Relaxed structures: amorphous Al40Sn40In20 oxide

A learned potential made each cell by melting and quenching, and DFT then relaxed it at 0 K.

A cell of the glass, with its volume free (Al15In7O63Sn15), relaxed in r2SCAN+rVV10:
100
Lattice="10.475 0 0 0 10.475 0 0 0 10.475" pbc="T T T"
O 0.525 3.894 0.065
Al 3.877 1.384 0.187
O 5.446 4.328 0.296
Sn 9.116 3.471 0.531
Sn 8.318 9.454 0.462
O 3.213 10.204 0.503
O 8.771 5.509 0.618
In 0.542 6.219 0.616
Sn 3.575 4.871 0.674
O 5.478 1.004 0.816
O 4.148 6.866 0.788
O 3.006 2.758 0.943
Sn 1.237 10.168 0.929
O 7.653 7.767 1.143
O 7.326 2.892 1.184
Al 5.84 7.541 1.229
O 9.908 9.715 1.59
O 1.944 5.281 1.889
O 7.775 0.208 2.097
In 1.27 3.156 2.124
Al 8.359 6.433 2.204
O 10.02 7.149 2.218
O 0.679 1.203 2.273
Sn 6.054 3.93 2.302
O 9.796 3.94 2.438
O 6.474 6.1 2.352
O 5.494 8.785 2.504
O 4.223 4.628 2.646
O 1.778 8.865 2.563
Sn 5.894 0.334 2.837
Al 9.491 0.567 2.89
O 5.217 2.255 3.126
O 3.948 0.075 3.616
O 3.672 7.274 3.74
Al 3.155 8.975 3.657
O 8.825 2.02 3.798
Sn 0.33 8.014 3.824
Sn 2.887 5.431 3.857
Al 8.892 3.934 3.986
O 8.654 5.861 3.974
O 7.015 3.935 4.057
O 2.005 3.303 4.215
In 5.673 7.35 4.176
O 10.108 9.891 4.215
O 1.199 6.224 4.408
In 3.657 1.955 4.492
O 6.81 0.588 4.782
O 7.398 8.417 4.768
O 2.046 9.13 5.157
Al 8.357 1.49 5.439
O 9.981 4.003 5.508
O 4 4.995 5.469
O 10.344 1.491 5.65
O 4.858 8.84 5.645
Al 0.735 10.439 5.592
Al 0.943 2.875 5.747
Sn 5.935 4.086 5.812
O 6.357 6.05 5.754
Sn 8.167 6.886 5.797
O 10.015 7.61 5.758
O 2.356 1.021 5.983
O 4.875 2.41 6.134
In 0.489 5.739 6.328
Sn 6.657 9.732 6.299
O 7.685 3.003 6.352
Sn 3.43 9.814 6.641
O 8.252 0.421 6.915
O 1.745 3.94 6.981
O 0.342 9.889 7.241
Al 8.94 3.715 7.348
O 8.899 5.561 7.266
O 1.786 6.89 7.389
O 7.22 8.127 7.432
O 5.139 0.164 7.475
In 3.452 5.488 7.526
O 5.3 4.352 7.777
Al 5.004 1.937 7.875
O 10.16 2.571 7.961
O 4.384 7.231 8.298
Sn 0.751 8.289 8.425
O 2.661 9.311 8.375
Sn 9.607 0.644 8.531
Al 6.08 7.526 8.635
O 3.597 1.915 8.958
O 6.277 2.395 9.023
In 1.648 2.895 9.004
O 8.244 4.052 9.067
Al 6.348 4.237 9.215
Al 8.6 5.849 9.213
O 6.858 6.087 9.21
O 10.163 6.655 9.212
O 2.687 4.862 9.395
O 9.696 9.254 9.413
O 7.348 10.4 9.542
O 0.93 0.895 9.734
Sn 3.627 8.373 9.929
O 5.663 8.484 10.112
O 8.864 1.618 10.267
Al 6.973 1.473 10.384
O 1.61 8.081 10.357

A cell of the glass, with its volume free (Al14In8O63Sn15), relaxed in r2SCAN+rVV10:
100
Lattice="10.6671 0 0 0 10.6671 0 0 0 10.6671" pbc="T T T"
In 6.29 9.103 0.005
In 2.595 8.8 0.137
O 5.112 7.403 0.167
O 8.309 8.366 0.168
O 1.789 0.125 0.358
Al 2.715 5.192 0.537
Sn 3.78 1.095 0.559
O 2.047 6.864 0.562
O 6.561 5.119 0.72
O 10.503 4.625 0.837
O 7.454 10.55 0.986
O 4.221 9.789 1.128
O 5.485 1.833 1.227
O 7.861 2.42 1.179
Sn 0.143 6.724 1.203
O 0.068 8.805 1.187
Al 8.938 9.483 1.417
Al 0.532 3.022 1.526
Sn 8.431 4.292 1.499
Al 5.444 6.219 1.474
O 2.14 3.843 1.663
O 8.952 6.297 1.826
O 3.887 5.6 1.945
Al 0.791 10.482 1.962
O 9.733 0.266 2.099
Al 6.9 1.129 2.132
O 3.329 1.326 2.535
O 9.812 3.176 2.631
O 0.907 1.514 2.868
O 6.117 7.075 2.878
O 1.149 6.246 2.996
O 8.459 8.74 2.994
O 1.975 9.602 2.987
O 7.367 4.738 3.178
Sn 4.066 10.176 3.169
O 6.082 10.488 3.251
Sn 2.778 4.777 3.408
Al 9.741 1.601 3.526
Sn 8.046 6.778 3.512
O 7.784 1.569 3.675
O 4.019 8.391 4.021
Al 2.259 1.552 4.111
In 1.862 7.828 4.208
In 6.509 3.38 4.356
O 4.566 4.164 4.398
Al 5.454 7.576 4.447
Sn 7.774 10.081 4.39
O 1.916 3.324 4.617
O 9.703 0.055 4.744
O 3.837 0.702 4.791
O 9.025 5.859 4.887
O 2.866 6.018 4.99
O 7.022 8.264 5.055
O 10.58 8.142 5.242
O 9.87 2.567 5.258
O 1.566 0.728 5.619
O 5.533 6.349 5.7
Al 4.176 5.259 5.949
Al 9.894 6.724 6.077
O 2.218 8.87 6.13
O 7.609 0.165 6.237
Sn 0.594 3.723 6.15
Sn 0.297 9.939 6.228
O 7.11 3.027 6.297
Sn 3.402 10.556 6.574
O 0.592 5.707 6.664
O 4.993 9.256 6.812
Sn 8.792 1.868 6.853
O 4.431 3.803 6.962
In 6.727 7.398 7.064
O 4.92 1.253 7.235
O 8.716 6.949 7.349
Al 5.77 2.772 7.414
O 1.796 2.889 7.572
O 3.452 5.93 7.62
In 1.873 7.358 7.636
O 10.324 0.721 7.674
O 9.858 3.545 7.693
Sn 6.258 10.505 7.762
O 0.21 8.682 7.915
O 2.382 10.611 8.295
O 7.562 1.377 8.374
O 7.165 8.896 8.527
Sn 3.236 3.97 8.578
O 6.075 6.186 8.643
Sn 1.245 1.376 8.995
O 3.287 8.026 9.043
In 9.208 8.08 9.03
O 5.94 3.384 9.063
Al 4.444 6.675 9.233
Sn 10.342 4.475 9.465
O 1.693 4.726 9.627
O 5.459 0.154 9.676
Al 6.701 4.875 9.655
O 3.091 2.259 9.769
O 10.378 6.53 9.786
O 8.387 4.367 9.911
O 4.088 5.106 10.055
In 6.838 1.829 10.214
O 0.232 2.43 10.371

A cell of the glass, with its volume free (Al15In7O61Sn14), relaxed in r2SCAN+rVV10:
97
Lattice="10.6978 0 0 0 10.6978 0 0 0 10.6978" pbc="T T T"
O 9.987 5.114 0.063
O 2.345 2.987 0.152
O 4.42 10.043 0.336
O 7.352 5.52 0.507
Al 0.17 8.945 0.451
O 9.098 8.641 0.62
In 9.179 0.997 0.656
Al 1.395 1.41 0.726
O 7.582 2.488 0.766
O 0.305 10.628 0.823
O 5.23 7.524 1.424
O 0.057 2.278 1.607
O 1.758 5.317 1.787
Sn 5.779 5.491 1.751
O 0.716 7.903 1.777
Al 4.164 10.691 1.857
O 2.652 0.977 1.958
In 10.462 5.838 1.98
O 5.163 1.458 2.315
O 8.276 0.538 2.511
O 4.173 4.276 2.511
Sn 7.033 2.074 2.677
In 8.466 8.742 2.688
O 6.969 4.107 2.878
Sn 3.518 2.454 2.973
O 8.793 6.535 2.995
Al 4.967 8.072 3.135
O 3.287 7.17 3.159
Al 0.074 2.712 3.289
Al 1.629 7.777 3.269
O 4.033 9.677 3.251
O 6.556 9.111 3.354
O 9.693 4.071 3.539
O 6.027 6.51 3.479
O 1.774 3.259 3.622
Sn 2.769 5.265 3.61
Al 8.215 5.039 3.79
O 1.05 6.249 4.194
O 9.872 9.044 4.203
O 1.711 9.076 4.38
O 10.337 1.332 4.455
O 7.001 2.057 4.732
Al 0.475 10.328 4.757
O 3.969 2.312 4.893
O 4.251 5.365 5.079
O 4.873 8.219 5.129
Al 6.443 9.407 5.109
O 2.024 0.628 5.279
Sn 3.377 9.702 5.335
O 7.582 5.187 5.484
Sn 5.961 6.474 5.479
O 7.969 10.269 5.547
Sn 8.682 1.384 5.683
O 5.193 10.575 5.74
O 7.315 7.931 5.786
Al 2.424 2.217 6.005
O 2.23 4.025 6.034
Sn 5.453 1.796 6.225
In 0.771 5.576 6.193
Sn 9.158 8.623 6.238
O 0.052 9.823 6.393
O 8.956 3.187 6.539
O 5.69 3.695 6.799
Al 7.445 4.088 6.911
Sn 3.856 4.955 6.986
O 2.503 6.546 6.996
O 10.216 7.039 6.995
O 3.691 1.805 7.33
O 2.681 9.458 7.32
O 7.036 1.374 7.4
O 5.418 6.226 7.43
O 1.165 2.152 7.507
O 9.599 1.026 7.613
Al 10.153 2.794 7.924
O 10.647 4.542 7.893
O 8.452 9.32 8.02
In 0.864 10.62 8.074
Al 8.102 0.334 8.322
Sn 2.317 7.857 8.51
O 7.623 4.542 8.614
O 3.269 4.286 8.731
Sn 2.687 2.411 8.964
Sn 10.164 6.157 8.967
O 8.485 7.057 9.21
In 6.375 6.202 9.348
O 0.696 8.874 9.393
O 9.567 2.567 9.61
O 1.342 6.386 9.573
O 1.853 0.782 9.717
Al 8.086 8.756 9.749
O 3.736 7.482 9.769
O 6.375 8.273 9.767
O 7.998 10.635 10.008
Sn 8.37 3.967 10.432
O 4.869 5.144 10.688
In 2.782 5.194 10.674
Al 4.893 8.454 10.665

A cell of the glass, with its volume free (Al15In7O63Sn15), relaxed in r2SCAN+rVV10:
100
Lattice="10.6033 0 0 0 10.6033 0 0 0 10.6033" pbc="T T T"
O 5.78 2.483 0.125
Al 8.57 8.242 0.309
Al 0.052 1.831 0.366
Sn 1.608 4.788 0.447
O 5.54 9.725 0.502
O 8.965 2.45 0.648
O 8.048 6.594 0.658
O 3.457 1.275 0.753
Al 0.874 9.275 0.759
O 10.438 0.133 0.983
O 1.248 2.884 1.121
O 3.551 4.058 1.087
O 3.646 7.324 1.369
Sn 5.266 0.765 1.522
O 8.047 9.247 1.667
In 4.918 5.628 1.9
Al 2.855 2.44 2.045
O 1.103 5.833 2.044
O 9.282 4.705 2.202
Al 7.855 5.846 2.325
O 7.272 1.374 2.355
Al 8.71 3.089 2.388
O 6.638 4.368 2.365
O 1.454 8.934 2.42
Sn 9.031 0.245 2.508
O 6.421 6.976 2.563
Al 6.602 8.676 2.631
O 4.625 2.091 2.861
O 9.953 1.933 2.995
Sn 2.351 7.197 2.955
O 1.967 1.043 3.098
O 5.363 9.855 3.089
Al 10.441 5.514 3.328
O 2.509 3.646 3.416
O 9.049 6.765 3.417
O 3.794 5.954 3.663
Sn 6.209 2.806 3.819
O 10.012 9.682 3.787
Al 1.247 10.161 3.929
O 8.06 3.312 4.082
O 0.98 6.545 4.305
O 7.432 8.922 4.273
Sn 1.199 2.459 4.381
Al 9.097 8.242 4.364
O 10.538 4.089 4.562
Al 3.472 4.525 4.737
O 2.025 8.926 4.998
Sn 5.776 9.872 5.129
O 6.522 1.17 5.229
O 5.146 3.848 5.155
O 0.888 0.781 5.384
Al 9.13 3.425 5.447
O 4.073 0.354 5.582
O 2.726 3.097 5.806
O 9.145 1.734 5.951
O 9.691 7.89 5.958
O 4.683 8.324 5.965
O 3.083 5.659 6.163
In 1.116 7.19 6.212
O 8.261 4.495 6.527
In 4.499 2.148 6.594
Sn 3.061 9.589 6.646
O 6.757 9.696 7.02
Sn 7.695 1.02 7.126
O 0.335 3.174 7.065
Al 6.655 4.439 7.327
Sn 4.433 6.755 7.312
Sn 0.104 1.138 7.369
O 6.39 2.616 7.451
In 2.068 4.241 7.461
O 6.558 6.499 7.505
In 8.457 8.365 7.502
O 2.629 7.837 7.578
O 9.278 10.319 7.627
O 1.685 10.541 7.703
O 0.606 5.903 7.763
O 4.915 4.714 7.884
In 9.588 4.42 8.222
O 4.243 10.375 8.233
O 8.932 2.299 8.462
O 3.647 2.375 8.511
O 9.014 6.703 8.715
O 7.058 0.599 9.13
O 7.477 4.383 9.063
Sn 5.799 9.616 9.131
O 4.677 7.765 9.206
O 0.727 1.567 9.385
O 2.655 4.572 9.357
In 2.69 0.695 9.465
Sn 7.022 6.309 9.543
Al 0.131 6.668 9.461
O 7.418 8.44 9.518
Sn 7.534 2.432 9.841
Sn 4.447 3.781 9.778
O 10.447 4.971 10.08
O 1.771 6.788 10.183
Al 3.184 7.834 10.314
O 5.45 5.463 10.448
O 2.321 9.393 10.386
O 10.269 8.221 10.529

A cell of the glass, with its volume free (Al14In8O63Sn15), relaxed in r2SCAN+rVV10:
100
Lattice="10.6543 0 0 0 10.6543 0 0 0 10.6543" pbc="T T T"
O 5.407 5.139 0.067
O 8.54 3.337 0.163
O 9.246 0.575 0.322
O 3.806 2.923 0.398
Al 2.026 3.64 0.376
Al 5.875 9.304 0.483
O 1.208 1.958 0.557
O 7.332 8.14 0.609
In 1.693 10.525 0.842
Sn 9.285 8.145 0.946
Sn 9.397 4.939 1.168
O 2.61 7.293 1.326
O 6.646 0.212 1.487
In 4.775 1.26 1.548
Sn 4.438 4.497 1.645
O 10.355 6.673 1.71
O 0.479 9.044 1.695
Al 8.334 0.351 1.804
O 2.435 4.364 1.973
O 7.766 5.51 2.153
O 5.148 8.877 2.209
O 2.964 0.535 2.325
O 10.418 3.905 2.533
Al 1.186 7.459 2.504
Al 3.875 7.739 2.469
O 5.318 2.994 2.593
O 8.628 9.34 2.569
O 4.533 6.113 2.912
O 9.207 0.954 3.184
Al 1.53 4.258 3.529
O 2.564 8.29 3.523
O 1.359 2.429 3.728
O 1.188 6.031 3.717
In 6.601 9.221 3.659
Al 2.132 0.897 3.824
Al 9.76 9.826 3.947
Sn 9.933 2.595 4.003
O 6.009 0.557 4.093
Sn 7.674 5.503 4.097
O 8.133 3.452 4.171
O 0.725 10.549 4.169
In 6.28 2.631 4.393
O 7.181 7.422 4.451
O 10.571 8.224 4.495
Al 4.441 5.474 4.551
O 3.091 4.318 4.694
O 5.976 4.707 4.795
O 3.124 0.023 5.034
O 0.196 4.129 5.11
Sn 1.789 9.078 5.174
O 8.477 9.903 5.258
Sn 0.212 6.318 5.487
O 8.92 5.944 5.575
O 4.719 2.237 5.731
O 5.46 8.971 5.687
Sn 5.003 0.226 5.831
O 4.229 6.625 5.765
O 9.601 1.829 5.966
Al 3.381 3.26 6.114
O 1.811 7.351 6.215
In 8.175 7.957 6.316
O 1.99 2.22 6.416
Al 8.477 0.533 6.585
Sn 0.219 3.211 6.919
Al 5.095 7.695 6.892
O 1.252 9.966 6.935
O 6.702 0.797 6.981
Al 2.91 6.086 6.981
O 1.165 5.172 7.202
O 3.751 4.478 7.32
O 9.979 7.412 7.328
O 4.078 10.378 7.618
O 6.669 7.532 7.692
O 9.2 10.075 7.755
Sn 2.26 0.81 7.951
O 9.407 4.133 8.024
O 3.803 7.194 8.049
O 6.395 4.81 8.428
Sn 0.26 8.917 8.377
O 3.759 2.04 8.542
O 0.688 2.08 8.537
O 8.647 1.633 8.741
Sn 5.366 0.662 8.909
Sn 7.701 3.428 8.935
In 10.511 5.797 8.875
Sn 4.518 3.914 9.187
O 1.139 7.384 9.352
O 1.537 10.244 9.45
Al 8.521 10.491 9.39
O 6.046 2.451 9.544
O 6.813 10.104 9.566
In 6.669 6.713 9.742
O 9.52 9.003 9.848
O 2.823 4.891 9.876
In 3.14 7.069 10.003
Sn 10.178 2.25 10.185
O 8.831 6.142 10.188
O 5.015 7.917 10.331
O 0.331 4.267 10.474
O 4.483 10.583 10.612

A cell of the glass, with its volume free (Al15In7O61Sn14), relaxed in r2SCAN+rVV10:
97
Lattice="10.6734 0 0 0 10.6734 0 0 0 10.6734" pbc="T T T"
O 3.93 10.127 0.04
Al 1.622 3.377 0.145
O 10.516 3.703 0.149
O 1.532 1.555 0.158
In 2.858 8.492 0.383
Sn 4.656 3.83 0.57
O 5.404 2.046 0.681
O 8.994 6.226 0.74
O 8.889 8.762 0.731
O 0.911 8.948 0.983
O 6.855 10.579 1.243
O 9.717 1.138 1.322
O 6.57 7.706 1.287
Sn 10.255 7.588 1.578
In 1.105 0.26 1.716
O 2.834 3.831 1.673
O 5.664 5.034 1.813
Al 2.106 5.508 1.77
O 3.129 6.925 1.806
O 7.838 2.859 2.177
O 0.447 5.902 2.263
Sn 6.227 1.377 2.372
Al 5.812 6.686 2.384
In 7.79 9.234 2.493
O 2.813 9.42 2.691
O 2.718 1.407 2.757
O 0.586 3.12 3.047
Sn 9.539 1.91 3.175
Al 2.397 3.062 3.314
Sn 6.972 4.241 3.3
O 9.642 8.309 3.333
O 5.319 2.951 3.419
Al 3.158 7.862 3.36
O 5.256 0.042 3.541
O 4.872 7.593 3.538
Al 3.507 0.091 3.565
O 0.11 0.347 3.596
O 7.829 0.676 3.682
O 6.965 6.167 3.72
Al 0.22 4.778 3.76
O 2.11 4.93 3.763
O 9.26 3.672 4.323
O 7.262 8.699 4.491
O 10.394 6.107 4.84
O 2.446 7.465 4.863
O 2.985 2.898 5.049
Al 9.983 7.864 4.99
Al 0.919 0.05 5.145
O 2.692 10.612 5.12
O 6.876 3.767 5.237
Sn 5.828 7.251 5.272
Sn 6.655 10.494 5.264
O 4.531 5.4 5.356
Sn 4.962 3.181 5.52
Sn 2.552 5.713 5.745
O 0.252 9.2 5.783
O 5.367 1.232 5.874
Al 8.411 3.209 5.851
O 5.182 9.08 6.008
O 0.524 1.46 6.052
O 8.331 1.535 6.212
O 0.991 4.294 6.159
Al 1.718 2.648 6.376
O 9.153 7.348 6.518
In 3.948 10.57 6.812
Sn 10.186 5.598 6.865
O 6.53 6.727 7.042
O 7.634 9.903 6.966
O 8.667 4.365 7.114
O 1.17 6.847 7.107
O 5.352 3.642 7.421
O 2.892 2.433 7.626
Sn 9.002 0.524 7.801
Sn 7.847 8.095 7.841
Sn 0.903 8.752 7.777
O 2.908 5.241 7.852
O 2.184 10.221 7.953
Al 3.878 3.841 8.39
In 6.851 4.86 8.357
O 9.752 9.303 8.39
O 4.822 0.646 8.529
O 10.292 1.696 8.725
O 10.63 5.515 8.847
Al 1.707 6.016 8.969
O 8.105 6.479 9.166
O 1.891 7.747 9.335
O 7.818 0.959 9.407
In 2.967 0.958 9.455
O 6.892 8.677 9.484
O 5.098 4.822 9.595
O 8.142 3.875 9.845
O 3.229 3.152 9.927
In 6.025 10.548 10.01
Al 9.445 5.071 10.136
Sn 9.196 2.17 10.335
O 1.912 5.287 10.618
Al 7.766 7.554 10.665
